Relaxed point defects in ZrRuTe (F-43m)

Each is one defect in a periodic cell, named by the atoms that it adds and removes. Nearby atoms may have rearranged, and its site needn't be the most stable one. Unless it was free, the lattice is the bulk crystal's, which may come from another functional.

One Zr vacancy (Ru16Te16Zr15, charge +1, atomic moments summing to 0.9 μB), relaxed in r2SCAN+rVV10:
47
Lattice="-6.2724 6.2724 -6.2724 6.2724 6.2724 -6.2724 -6.2724 -6.2724 -6.2724" pbc="T T T"
Te -6.271 6.273 -15.683
Ru -4.679 4.681 -14.122
Zr -9.416 3.123 -12.56
Zr -6.268 6.275 -12.559
Zr -6.282 0.003 -12.542
Te -3.17 0.002 -12.543
Te -6.271 3.141 -12.547
Zr -3.12 3.12 -12.52
Te -3.132 6.27 -12.543
Ru -10.981 1.536 -11.009
Ru -4.704 1.589 -10.956
Ru -1.591 4.694 -10.954
Ru -4.68 7.86 -10.971
Te -9.368 -3.176 -9.367
Te -3.095 -3.095 -9.449
Zr -9.416 -0.015 -9.422
Te -6.271 -0.002 -9.404
Zr -3.12 0.025 -9.425
Te -9.432 3.109 -9.436
Zr -6.31 3.148 -9.396
Zr -0.009 3.124 -9.421
Te -3.172 3.178 -9.367
Zr 3.149 6.238 -9.394
Te -6.268 6.273 -9.443
Zr -3.148 6.301 -9.391
Te 0.001 6.273 -9.408
Zr 0.028 9.426 -9.425
Ru -4.679 -1.577 -7.864
Ru -7.85 1.567 -7.851
Ru -1.59 1.591 -7.851
Ru -1.565 7.859 -7.863
Ru 1.562 4.695 -7.85
Ru -4.772 4.767 -7.778
Ru 4.744 7.755 -7.787
Te -6.271 -3.139 -6.272
Zr -6.268 -0.014 -6.27
Te -3.132 0.002 -6.275
Te -6.268 3.102 -6.272
Te 0.001 3.138 -6.272
Zr 3.149 3.151 -6.307
Te -3.126 6.271 -6.274
Zr -3.148 3.154 -6.244
Ru 4.744 4.758 -4.79
Ru -1.578 -1.579 -4.706
Ru -4.68 1.574 -4.685
Ru -1.565 4.682 -4.686
Zr 0.028 3.12 -3.119

One Zr vacancy (Ru16Te16Zr15, charge -1, atomic moments summing to 2.7 μB), relaxed in r2SCAN+rVV10:
47
Lattice="-6.2724 6.2724 -6.2724 6.2724 6.2724 -6.2724 -6.2724 -6.2724 -6.2724" pbc="T T T"
Ru -4.693 4.696 -14.113
Te -9.428 0.001 -12.544
Te -3.114 0.001 -12.544
Zr -9.415 3.126 -12.546
Te -6.271 3.138 -12.544
Zr -3.126 3.126 -12.546
Zr -6.27 6.272 -12.546
Te -3.135 6.274 -12.544
Ru -10.964 1.575 -10.97
Ru -4.708 1.572 -10.973
Ru -7.847 4.696 -10.98
Ru -1.574 4.705 -10.971
Ru -4.694 7.846 -10.98
Zr -9.415 -0.001 -9.419
Te -6.271 0.001 -9.407
Zr -3.126 -0.001 -9.419
Te 0.002 0.001 -9.424
Zr -6.274 3.143 -9.402
Te -3.143 3.145 -9.4
Zr -0.002 3.128 -9.417
Zr -3.142 6.271 -9.4
Te 0.002 6.274 -9.408
Te -3.124 9.418 -9.417
Zr 0.005 9.415 -9.417
Ru -4.691 4.695 -7.85
Ru -4.694 -1.568 -7.849
Ru -7.847 1.565 -7.849
Ru -1.574 1.574 -7.84
Ru 1.564 4.698 -7.847
Ru -1.561 7.845 -7.847
Te -6.271 -3.152 -6.272
Zr -6.27 -0.001 -6.273
Te -3.135 0.001 -6.271
Zr -3.142 3.145 -6.273
Te 0.002 3.137 -6.271
Zr 3.147 3.146 -6.273
Te -6.271 3.154 -6.272
Zr 0.003 6.272 -6.273
Ru -4.694 1.565 -4.699
Ru -1.561 4.698 -4.7
Ru 4.696 4.695 -4.697
Te -3.145 -3.144 -3.144
Zr -3.126 0 -3.127
Te 0.002 0.001 -3.119
Te -3.125 3.128 -3.127
Zr 0.005 3.128 -3.13
Ru -1.577 1.575 -1.577

One Te vacancy (Ru16Te15Zr16, charge -2, atomic moments summing to 1.3 μB), relaxed in r2SCAN+rVV10:
47
Lattice="-6.2724 6.2724 -6.2724 6.2724 6.2724 -6.2724 -6.2724 -6.2724 -6.2724" pbc="T T T"
Ru -7.855 1.577 -14.118
Ru -4.707 4.705 -14.122
Zr -3.136 3.145 -12.552
Te -3.151 6.285 -12.559
Zr -0.027 6.292 -12.569
Te -3.128 0.005 -12.543
Te -6.278 3.117 -12.546
Te -0.005 9.429 -12.548
Ru -11.045 1.496 -11.053
Ru -7.854 -1.569 -10.971
Ru -4.684 1.579 -10.97
Ru -7.774 4.735 -11.013
Ru -1.571 4.707 -10.986
Ru 1.565 7.838 -10.978
Te -6.277 0.002 -9.432
Zr -3.136 -0.003 -9.403
Te -0.004 -0.002 -9.404
Zr -9.417 0.086 -9.421
Zr -6.256 3.136 -9.413
Te -3.098 3.137 -9.411
Zr 0.109 3.136 -9.413
Zr 3.128 6.185 -9.403
Zr -3.135 6.273 -9.423
Te -0.003 6.275 -9.419
Zr -0.008 9.408 -9.413
Te 3.129 9.409 -9.411
Ru -4.686 4.691 -7.858
Ru -4.707 -1.574 -7.844
Ru -7.773 1.536 -7.813
Ru -1.571 1.562 -7.841
Ru 1.501 4.775 -7.772
Zr 3.128 3.145 -6.361
Te -6.277 -3.128 -6.277
Te -3.151 -0.01 -6.263
Zr -0.027 -0.021 -6.257
Zr -3.135 3.125 -6.275
Te -0.003 3.13 -6.273
Zr -6.269 6.272 -6.277
Te -3.128 6.269 -6.279
Zr 0.004 6.271 -6.277
Zr -3.144 -3.145 -6.191
Ru 1.565 1.57 -4.71
Ru 4.69 4.692 -4.71
Te -0.005 0.001 -3.12
Zr -0.008 3.135 -3.141
Te 3.128 3.137 -3.139
Ru -1.582 1.565 -1.583

One Te vacancy (Ru16Te15Zr16, charge -3, atomic moments summing to 0.7 μB), relaxed in r2SCAN+rVV10:
47
Lattice="-6.2724 6.2724 -6.2724 6.2724 6.2724 -6.2724 -6.2724 -6.2724 -6.2724" pbc="T T T"
Ru -7.857 1.579 -14.115
Ru -4.708 4.712 -14.123
Te -6.273 3.118 -12.552
Zr -3.135 3.145 -12.557
Te -3.139 6.289 -12.564
Te -9.414 0.003 -12.544
Zr -6.283 0.005 -12.542
Te 0 9.428 -12.542
Ru 1.477 1.503 -11.053
Ru -7.856 -1.563 -10.97
Ru -4.678 1.575 -10.974
Ru -7.743 4.733 -11.015
Ru -1.577 4.713 -10.991
Ru 1.564 7.83 -10.977
Te -6.274 -0.004 -9.428
Zr -3.135 -0.006 -9.404
Te -0.006 -0.004 -9.412
Zr -9.417 0.153 -9.42
Zr -6.233 3.136 -9.412
Te -3.097 3.137 -9.411
Zr 0.081 3.135 -9.413
Zr 3.128 6.118 -9.405
Zr -3.135 6.276 -9.423
Te -0.004 6.278 -9.411
Zr -0.007 9.407 -9.413
Te 3.126 9.409 -9.412
Ru -4.679 4.696 -7.853
Ru -4.707 -1.576 -7.84
Ru -7.744 1.539 -7.809
Ru -1.577 1.556 -7.836
Ru 1.478 4.769 -7.772
Zr 3.127 3.143 -6.406
Te -6.279 -3.134 -6.28
Zr -6.286 0.012 -6.289
Te -3.139 -0.015 -6.257
Zr -0.014 -0.014 -6.265
Zr -3.135 3.126 -6.27
Te -0.006 3.135 -6.271
Te 3.131 6.271 -6.278
Zr -3.145 -3.143 -6.147
Ru 1.565 1.574 -4.715
Ru 4.687 4.69 -4.713
Te 0 0.006 -3.123
Zr -0.012 3.136 -3.141
Te 3.126 3.137 -3.138
Ru -1.584 1.559 -1.585
Zr -0.012 -0.006 -0.012

One interstitial Zr atom (Ru16Te16Zr17, charge +2, atomic moments summing to 1.5 μB), relaxed in r2SCAN+rVV10:
49
Lattice="-6.2724 6.2724 -6.2724 6.2724 6.2724 -6.2724 -6.2724 -6.2724 -6.2724" pbc="T T T"
Te -6.208 6.211 -15.623
Ru -1.556 1.556 -14.081
Ru -4.708 4.701 -14.111
Zr -9.403 3.135 -12.553
Zr -3.228 3.213 -12.62
Zr -3.134 9.404 -12.55
Te -9.371 0.004 -12.541
Te -6.297 3.128 -12.539
Te -3.132 6.294 -12.538
Zr -0.004 6.278 -12.547
Te -0.004 9.379 -12.539
Ru -1.552 -1.541 -10.994
Ru -10.989 1.549 -10.996
Ru -4.692 1.572 -10.982
Zr -1.568 1.574 -10.969
Ru -7.844 4.698 -10.98
Ru -1.577 4.679 -10.987
Ru -4.703 7.84 -10.979
Zr -9.4 -0.006 -9.412
Te -6.29 0.008 -9.42
Te -9.399 3.125 -9.422
Zr -6.29 3.133 -9.414
Zr -3.128 6.29 -9.418
Te -0.005 6.281 -9.42
Te -3.126 9.404 -9.423
Zr 0.001 9.397 -9.412
Zr -3.226 -0.075 -9.338
Te -3.206 3.201 -9.347
Zr 0.089 3.208 -9.337
Ru -7.843 1.566 -7.851
Ru -1.572 1.563 -7.869
Ru -4.712 -1.57 -7.842
Ru -4.711 4.715 -7.829
Ru 1.583 4.709 -7.836
Ru -1.566 7.839 -7.85
Te -6.209 -3.076 -6.331
Te -3.131 0.008 -6.255
Zr -0.005 0.002 -6.265
Zr -3.127 3.128 -6.255
Te -0.005 3.127 -6.261
Zr -6.174 6.192 -6.349
Te 3.077 6.214 -6.33
Zr -0.001 6.27 -6.277
Ru -4.703 1.566 -4.705
Ru -1.566 4.698 -4.706
Te -0.006 0.008 -3.162
Zr -3.136 -0.004 -3.139
Te -3.125 3.124 -3.144
Zr 0.003 3.136 -3.144

One interstitial Te atom (Ru16Te17Zr16, charge -2), loosely relaxed in r2SCAN+rVV10:
49
Lattice="-6.2724 6.2724 -6.2724 6.2724 6.2724 -6.2724 -6.2724 -6.2724 -6.2724" pbc="T T T"
Te -6.182 6.133 -15.539
Ru -7.838 1.565 -14.079
Ru -4.713 4.67 -14.083
Zr -3.089 3.19 -12.63
Te -3.14 6.283 -12.556
Zr -3.126 9.352 -12.561
Te -9.43 0.027 -12.52
Zr -6.267 0.006 -12.542
Zr -9.404 3.124 -12.537
Te -6.243 3.112 -12.526
Zr -6.278 6.254 -12.493
Ru -7.839 -1.53 -10.978
Ru -4.697 1.549 -10.997
Te -1.599 1.581 -10.968
Ru 1.561 1.569 -10.976
Ru -7.836 4.657 -10.981
Ru -1.562 4.817 -10.992
Ru -4.701 7.835 -10.98
Ru -1.569 10.848 -10.969
Zr -9.404 0.011 -9.42
Te -6.243 0.021 -9.433
Te -9.427 3.115 -9.43
Zr -6.26 3.121 -9.423
Te -6.265 6.258 -9.419
Zr -3.125 6.325 -9.396
Te 0.004 6.279 -9.403
Te -3.143 9.394 -9.397
Zr -0.009 9.354 -9.397
Zr -3.089 -0.077 -9.348
Zr -0.043 3.185 -9.343
Te -3.222 3.306 -9.23
Ru -4.713 -1.537 -7.877
Ru -7.836 1.566 -7.886
Ru 1.575 4.666 -7.882
Ru -4.709 4.757 -7.786
Ru -1.562 1.558 -7.718
Te -6.18 -2.999 -6.421
Te 3.061 6.115 -6.437
Te -3.142 -0.012 -6.262
Zr -6.279 0.05 -6.291
Te -6.268 3.133 -6.284
Te 0.006 3.146 -6.26
Zr -3.128 3.152 -6.214
Ru -4.708 1.565 -4.71
Zr -3.128 -0.018 -3.199
Te -3.145 3.15 -3.154
Zr -0.007 3.151 -3.196
Ru -1.569 1.572 -1.709
Zr -0.056 -0.04 -0.058

One interstitial Te atom (Ru16Te17Zr16, charge -1, atomic moments summing to 0.8 μB), loosely relaxed in r2SCAN+rVV10:
49
Lattice="-6.2724 6.2724 -6.2724 6.2724 6.2724 -6.2724 -6.2724 -6.2724 -6.2724" pbc="T T T"
Te -6.174 6.138 -15.547
Ru -7.838 1.565 -14.079
Ru -4.699 4.679 -14.093
Zr -3.084 3.197 -12.628
Te -3.138 6.286 -12.554
Zr -3.132 9.356 -12.559
Te -9.438 0.025 -12.521
Zr -6.271 0.006 -12.541
Zr -9.399 3.125 -12.538
Te -6.235 3.112 -12.523
Zr -6.273 6.257 -12.5
Ru -7.838 -1.533 -10.98
Ru -4.623 1.559 -10.987
Te -1.597 1.576 -10.973
Ru 1.496 1.568 -10.977
Ru -7.838 4.661 -10.981
Ru -1.562 4.822 -10.988
Ru -4.703 7.836 -10.98
Ru -1.57 10.847 -10.973
Zr -9.399 0.008 -9.42
Te -6.235 0.023 -9.434
Zr -6.273 3.124 -9.42
Te 3.107 3.112 -9.433
Te -6.269 6.262 -9.422
Zr -3.131 6.32 -9.4
Te 0.002 6.284 -9.404
Te -3.139 9.391 -9.4
Zr -0.004 9.36 -9.4
Zr -3.083 -0.075 -9.345
Zr -0.047 3.189 -9.346
Te -3.232 3.294 -9.247
Ru -4.697 -1.546 -7.869
Ru -7.838 1.566 -7.883
Ru 1.561 4.674 -7.873
Ru -4.721 4.741 -7.804
Ru -1.562 1.56 -7.717
Te -6.173 -3.003 -6.413
Te 3.048 6.123 -6.426
Zr -6.274 0.043 -6.288
Te -3.139 -0.009 -6.259
Te -6.271 3.127 -6.281
Te 0.004 3.144 -6.259
Zr -3.133 3.147 -6.222
Ru -4.706 1.565 -4.71
Zr -3.134 -0.014 -3.192
Te -3.141 3.146 -3.156
Zr -0.003 3.147 -3.188
Ru -1.57 1.571 -1.705
Zr -0.055 -0.048 -0.058

Zr in place of one Ru atom (Ru15Te16Zr17, charge -2), loosely relaxed in r2SCAN+rVV10:
48
Lattice="-6.2724 6.2724 -6.2724 6.2724 6.2724 -6.2724 -6.2724 -6.2724 -6.2724" pbc="T T T"
Zr -3.118 6.208 -15.651
Te -3.15 9.383 -15.683
Ru -4.724 4.667 -14.085
Ru -1.562 7.832 -14.095
Zr -3.168 3.138 -12.55
Zr -9.331 3.182 -12.637
Te -0.086 3.25 -12.621
Te -3.172 6.284 -12.553
Zr -0.025 6.291 -12.556
Te -9.417 0.025 -12.537
Te -3.12 0.004 -12.536
Te -6.279 3.126 -12.536
Te -0.013 9.373 -12.541
Zr 1.44 1.631 -11.054
Ru -4.714 1.561 -10.988
Ru -1.651 4.767 -10.974
Ru 1.563 7.836 -10.973
Ru -1.596 10.923 -10.976
Te -6.291 0.011 -9.428
Zr -3.138 -0.008 -9.411
Te -0.015 0.005 -9.378
Zr -6.297 3.128 -9.413
Te -3.17 3.128 -9.419
Zr -3.149 6.266 -9.399
Te -0.003 6.271 -9.416
Zr 3.144 6.267 -9.394
Zr -0.008 9.403 -9.405
Te 3.127 9.404 -9.41
Zr -0.136 3.199 -9.321
Ru -4.714 -1.513 -7.903
Ru -4.737 4.645 -7.873
Ru -1.538 7.845 -7.88
Ru -1.628 1.575 -7.794
Ru 1.575 4.731 -7.812
Te -3.158 -0.006 -6.265
Zr -0.031 -0.01 -6.264
Zr -3.149 3.139 -6.275
Te -0.001 3.13 -6.272
Zr 3.133 3.139 -6.275
Zr -6.238 6.141 -6.297
Zr -0.002 6.26 -6.29
Ru -1.548 -1.543 -4.694
Ru 1.553 1.572 -4.708
Ru -1.552 4.669 -4.72
Zr -0.012 3.145 -3.164
Te 0 0.007 -3.135
Te 3.118 3.129 -3.144
Ru -1.592 1.568 -1.596

Zr in place of one Ru atom (Ru15Te16Zr17, charge -1, atomic moments summing to 0.7 μB), loosely relaxed in r2SCAN+rVV10:
48
Lattice="-6.2724 6.2724 -6.2724 6.2724 6.2724 -6.2724 -6.2724 -6.2724 -6.2724" pbc="T T T"
Zr -3.129 6.252 -15.652
Ru -4.72 4.678 -14.09
Ru -1.561 7.838 -14.093
Te -0.09 3.219 -12.613
Zr -0.019 6.293 -12.551
Zr -6.278 0.001 -12.544
Te -3.15 0.004 -12.542
Te -6.284 3.136 -12.541
Zr -3.164 3.138 -12.548
Te -3.156 6.278 -12.546
Te -0.014 9.406 -12.543
Ru -4.717 1.568 -10.981
Ru -1.61 4.736 -10.973
Ru 1.552 7.84 -10.981
Te -6.289 0.009 -9.415
Zr -3.154 -0.002 -9.41
Te -0.055 -0.042 -9.363
Zr -6.283 3.136 -9.411
Te -3.142 3.131 -9.416
Zr -0.01 3.148 -9.376
Te 3.146 3.169 -9.375
Zr -3.148 6.268 -9.421
Te -0.009 6.271 -9.412
Zr 3.124 6.277 -9.406
Zr -0.022 9.396 -9.406
Te 3.113 9.413 -9.414
Ru -4.724 -1.531 -7.88
Ru -4.715 4.666 -7.876
Ru -1.556 7.835 -7.867
Ru 4.654 7.843 -7.882
Ru -1.604 1.575 -7.813
Ru 1.546 4.731 -7.811
Zr -3.099 -3.088 -6.307
Te -3.153 0.002 -6.27
Zr -0.019 -0.003 -6.262
Zr -3.149 3.122 -6.277
Te -0.009 3.135 -6.269
Zr 3.122 3.139 -6.268
Te -3.099 6.213 -6.319
Zr 6.21 6.215 -6.314
Zr -4.738 -4.706 -4.801
Ru -1.553 -1.539 -4.703
Ru 1.552 1.566 -4.707
Ru -1.56 4.679 -4.705
Ru 4.657 4.664 -4.705
Zr -0.019 3.139 -3.154
Te -0.011 0.005 -3.135
Te 3.115 3.133 -3.134

Zr in place of one Te atom (Ru16Te15Zr17, charge +2, atomic moments summing to 1.4 μB), loosely relaxed in r2SCAN+rVV10:
48
Lattice="-6.2724 6.2724 -6.2724 6.2724 6.2724 -6.2724 -6.2724 -6.2724 -6.2724" pbc="T T T"
Zr -3.146 6.21 -15.682
Ru -4.73 4.695 -14.102
Zr -3.136 3.14 -12.55
Te -3.178 6.279 -12.554
Zr -0.05 6.307 -12.586
Zr -12.516 0.024 -12.523
Te -9.375 0.004 -12.543
Te -6.277 3.089 -12.544
Te -0.002 3.158 -12.545
Ru -1.561 -1.561 -10.974
Ru -4.679 1.55 -10.997
Ru -1.575 4.722 -11.002
Ru 1.541 7.845 -10.998
Ru -10.919 1.613 -10.935
Ru -7.877 4.64 -10.92
Te -6.277 0.003 -9.457
Zr -3.136 -0.003 -9.408
Te -0.002 0.003 -9.39
Zr -9.37 3.136 -9.413
Zr -6.139 3.135 -9.412
Te -3.107 3.136 -9.41
Zr -0.038 3.134 -9.413
Zr -3.135 6.272 -9.418
Te -0.003 6.27 -9.435
Zr 3.127 6.334 -9.416
Zr -0.008 9.407 -9.413
Te 3.126 9.409 -9.411
Ru -4.73 -1.555 -7.853
Ru -7.877 1.629 -7.907
Ru 1.627 4.655 -7.893
Ru -1.561 7.828 -7.854
Ru -7.833 -4.698 -7.836
Ru -1.575 1.545 -7.825
Ru -4.678 4.717 -7.83
Zr -3.146 -3.135 -6.341
Te -3.178 -0.007 -6.269
Zr -3.135 3.129 -6.275
Te -0.003 3.113 -6.277
Te -6.276 3.181 -6.277
Zr 0.03 6.245 -6.303
Te 3.17 6.269 -6.278
Zr -0.05 -0.039 -6.24
Zr 3.127 3.131 -6.212
Ru 1.541 1.549 -4.702
Ru -1.561 4.694 -4.719
Te -0.004 -0.003 -3.094
Zr -0.008 3.135 -3.141
Te 3.127 3.136 -3.139

Zr in place of one Te atom (Ru16Te15Zr17, charge -4, atomic moments summing to 1.4 μB), loosely relaxed in r2SCAN+rVV10:
48
Lattice="-6.2724 6.2724 -6.2724 6.2724 6.2724 -6.2724 -6.2724 -6.2724 -6.2724" pbc="T T T"
Ru -7.832 4.711 -17.247
Ru -4.711 4.689 -14.115
Zr -3.135 9.401 -12.583
Te -9.416 0.003 -12.545
Zr -6.294 0.014 -12.533
Te -6.273 3.144 -12.545
Zr -3.138 3.133 -12.549
Te -3.129 6.271 -12.546
Ru 1.524 1.533 -11.014
Ru -4.69 1.561 -10.987
Ru -1.587 4.708 -10.988
Zr -9.406 0.032 -9.407
Te -6.273 0.002 -9.404
Zr -3.138 -0.001 -9.415
Te 0 0 -9.417
Zr -6.302 3.134 -9.414
Te -3.141 3.136 -9.411
Zr 0.02 3.135 -9.413
Zr -3.136 6.269 -9.413
Te 0.002 6.271 -9.406
Te -3.135 9.409 -9.412
Zr 0.004 9.406 -9.413
Ru -4.71 -1.568 -7.859
Ru -1.56 7.83 -7.853
Ru -7.831 -4.699 -7.836
Ru -7.789 1.512 -7.79
Ru -1.588 1.56 -7.84
Ru -4.69 4.708 -7.84
Ru 1.523 4.737 -7.811
Te -6.271 -3.142 -6.274
Zr -6.254 -0.021 -6.258
Te -3.129 0.001 -6.276
Zr 0.018 0.018 -6.295
Te -6.273 3.128 -6.276
Zr -3.136 3.135 -6.279
Te 0.002 3.141 -6.276
Te 3.128 6.269 -6.278
Zr -3.134 -3.132 -6.243
Ru -1.516 -1.515 -4.763
Ru -4.711 1.579 -4.712
Ru 1.562 1.563 -4.696
Ru -1.56 4.694 -4.718
Zr -3.136 -3.137 -3.14
Zr -3.134 -0.035 -3.146
Te -0.001 -0.001 -3.146
Te -3.135 3.135 -3.138
Zr 0.004 3.135 -3.141
Zr -0.021 -0.018 -0.02

Zr in place of one Te atom (Ru16Te15Zr17, charge +1, atomic moments summing to 0.7 μB), loosely relaxed in r2SCAN+rVV10:
48
Lattice="-6.2724 6.2724 -6.2724 6.2724 6.2724 -6.2724 -6.2724 -6.2724 -6.2724" pbc="T T T"
Ru -7.83 4.71 -17.248
Zr -3.146 6.24 -15.683
Ru -4.73 4.698 -14.106
Zr -3.135 3.14 -12.554
Te -3.165 6.282 -12.556
Zr -0.038 6.297 -12.575
Zr -12.525 0.015 -12.532
Te -9.386 0.004 -12.544
Te -6.275 3.097 -12.546
Te -0.003 3.153 -12.545
Ru -4.674 1.551 -10.997
Ru -1.581 4.725 -11.004
Ru 1.542 7.842 -10.993
Ru -7.862 4.642 -10.925
Te -6.275 0.002 -9.448
Zr -3.134 -0.008 -9.408
Te -0.003 0.004 -9.396
Zr -9.375 3.133 -9.418
Zr -6.13 3.135 -9.411
Te -3.107 3.137 -9.409
Zr -0.055 3.135 -9.412
Zr -3.135 6.278 -9.418
Te -0.002 6.269 -9.424
Zr 3.126 6.301 -9.412
Zr -0.008 9.408 -9.413
Te 3.127 9.408 -9.41
Ru -4.731 -1.558 -7.852
Ru -7.859 1.624 -7.902
Ru 1.609 4.659 -7.887
Ru -1.559 7.832 -7.853
Ru -7.832 -4.701 -7.839
Ru -1.581 1.542 -7.821
Ru -4.674 4.718 -7.828
Zr -3.146 -3.136 -6.323
Te -3.167 -0.01 -6.265
Zr -3.135 3.129 -6.269
Te -0.003 3.122 -6.277
Te -6.274 3.173 -6.275
Zr 0.019 6.256 -6.291
Te 3.156 6.268 -6.279
Zr -0.04 -0.03 -6.249
Zr 3.126 3.134 -6.239
Ru -4.663 -4.663 -4.669
Ru 1.539 1.552 -4.705
Ru -1.561 4.696 -4.714
Te -0.002 -0.002 -3.102
Zr -0.008 3.134 -3.141
Te 3.127 3.137 -3.142

Ru in place of one Zr atom (Ru17Te16Zr15, charge +2, atomic moments summing to 1.9 μB), relaxed in r2SCAN+rVV10:
48
Lattice="-6.2724 6.2724 -6.2724 6.2724 6.2724 -6.2724 -6.2724 -6.2724 -6.2724" pbc="T T T"
Ru -4.697 4.666 -14.133
Zr -9.439 3.104 -12.601
Te -6.288 3.123 -12.56
Te -3.152 6.258 -12.559
Zr -3.139 3.103 -12.523
Ru -4.722 1.57 -10.975
Ru -1.607 4.684 -10.972
Te 3.071 3.075 -9.47
Zr -9.439 -0.056 -9.442
Te -6.288 -0.014 -9.422
Zr -3.139 0.023 -9.442
Te -0.015 -0.014 -9.38
Zr -6.331 3.132 -9.412
Zr -0.056 3.106 -9.439
Te -3.2 3.167 -9.378
Zr 3.134 6.217 -9.409
Zr -3.166 6.295 -9.41
Te -0.016 6.259 -9.423
Zr 0.024 9.406 -9.439
Ru -4.698 -1.588 -7.879
Ru -7.88 1.552 -7.879
Ru -1.607 1.573 -7.861
Ru 1.552 4.67 -7.875
Ru -1.585 7.843 -7.876
Ru -4.821 4.787 -7.759
Te -6.288 -3.106 -6.287
Zr -6.289 -0.016 -6.288
Te -3.152 -0.014 -6.287
Zr -0.016 -0.016 -6.29
Te -6.288 3.074 -6.289
Zr -3.166 3.135 -6.25
Te -0.015 3.123 -6.287
Zr 3.134 3.135 -6.329
Te -3.113 6.257 -6.288
Zr -0.018 6.257 -6.288
Te 3.077 6.258 -6.287
Ru -4.826 -4.824 -4.826
Ru 4.79 4.791 -4.825
Ru -1.607 -1.606 -4.72
Ru -4.699 1.553 -4.7
Ru 1.573 1.573 -4.72
Ru -1.585 4.669 -4.703
Te -0.016 -0.016 -3.199
Te 3.167 3.168 -3.198
Te -3.105 3.074 -3.104
Zr 0.024 3.106 -3.139
Ru -1.481 1.447 -1.481
Ru -0.018 -0.018 -0.018

Ru in place of one Te atom (Ru17Te15Zr16, charge -4, atomic moments summing to 1.8 μB), relaxed in r2SCAN+rVV10:
48
Lattice="-6.2724 6.2724 -6.2724 6.2724 6.2724 -6.2724 -6.2724 -6.2724 -6.2724" pbc="T T T"
Te -6.283 6.26 -15.694
Zr -3.151 6.428 -15.674
Ru -7.845 1.573 -14.107
Ru -4.694 4.709 -14.124
Te -6.268 3.152 -12.556
Zr -6.235 6.299 -12.578
Zr -6.298 0.024 -12.523
Zr -3.136 3.132 -12.548
Te -3.113 6.27 -12.544
Te 0.005 9.391 -12.538
Ru -7.845 -1.559 -10.974
Ru 1.477 1.498 -11.048
Ru -4.7 1.567 -10.981
Ru -1.569 4.691 -10.972
Ru -7.752 4.769 -11.047
Ru -4.693 7.845 -10.991
Ru -1.572 10.967 -10.994
Te -6.268 -0.007 -9.396
Zr -3.136 0 -9.416
Ru -9.386 3.134 -9.416
Zr -6.386 3.137 -9.411
Te -3.142 3.136 -9.411
Zr 0.116 3.136 -9.411
Zr 3.123 6.109 -9.419
Zr -3.135 6.268 -9.41
Te -0.01 6.285 -9.404
Te -3.133 9.409 -9.411
Zr 0.001 9.406 -9.413
Ru -1.57 1.575 -7.856
Ru -4.694 -1.575 -7.839
Ru -7.754 1.502 -7.779
Ru -4.7 4.702 -7.845
Ru 1.472 4.775 -7.772
Zr 3.123 3.129 -6.437
Te -6.283 -3.147 -6.288
Te -3.112 0.004 -6.277
Zr -3.135 3.137 -6.279
Te -0.011 3.143 -6.262
Zr -6.299 6.243 -6.304
Te -3.152 6.273 -6.274
Te 3.122 6.273 -6.275
Zr -6.236 -0.03 -6.25
Zr -3.15 -3.127 -6.119
Ru -4.694 1.556 -4.704
Te 0.006 0.01 -3.156
Te -3.133 3.135 -3.139
Zr 0.001 3.135 -3.141
Ru -1.572 1.554 -1.58

Ru in place of one Te atom (Ru17Te15Zr16, charge -3, atomic moments summing to 2.8 μB), relaxed in r2SCAN+rVV10:
48
Lattice="-6.2724 6.2724 -6.2724 6.2724 6.2724 -6.2724 -6.2724 -6.2724 -6.2724" pbc="T T T"
Te -6.279 6.263 -15.684
Zr -3.144 6.4 -15.674
Ru -4.696 4.709 -14.119
Te -6.268 3.142 -12.556
Zr -3.137 3.13 -12.555
Zr -6.245 6.288 -12.567
Te -9.421 0.009 -12.539
Zr -6.286 0.009 -12.538
Te -3.116 6.275 -12.549
Ru -7.842 -1.562 -10.981
Ru -4.69 1.556 -10.992
Ru 1.498 1.551 -10.998
Ru -7.767 4.73 -11.01
Ru -1.584 4.702 -10.981
Ru -4.696 7.839 -10.99
Ru -1.568 10.975 -10.992
Te -6.27 -0.006 -9.405
Zr -3.138 -0.007 -9.417
Ru -9.385 3.132 -9.416
Zr -6.312 3.137 -9.411
Te -3.151 3.137 -9.411
Zr 0.01 3.135 -9.412
Zr -3.136 6.275 -9.409
Te -0.005 6.281 -9.413
Te -3.132 9.409 -9.411
Zr 0.002 9.406 -9.413
Ru -4.697 -1.571 -7.839
Ru -7.768 1.541 -7.816
Ru -1.585 1.566 -7.847
Ru -4.69 4.714 -7.834
Ru 1.493 4.721 -7.823
Ru -1.568 7.838 -7.837
Zr 3.128 3.127 -6.402
Te -6.28 -3.136 -6.285
Zr -6.245 -0.019 -6.26
Te -3.116 -0.002 -6.272
Te -6.267 3.129 -6.266
Zr -3.137 3.138 -6.272
Te -0.007 3.134 -6.265
Te 3.123 6.265 -6.283
Zr -3.144 -3.128 -6.15
Ru -4.696 1.556 -4.708
Zr -3.144 -0.133 -3.149
Te 0.004 0.008 -3.147
Te -3.132 3.135 -3.139
Zr 0.002 3.135 -3.141
Ru -1.569 1.554 -1.574
Zr -0.016 -0.014 -0.016
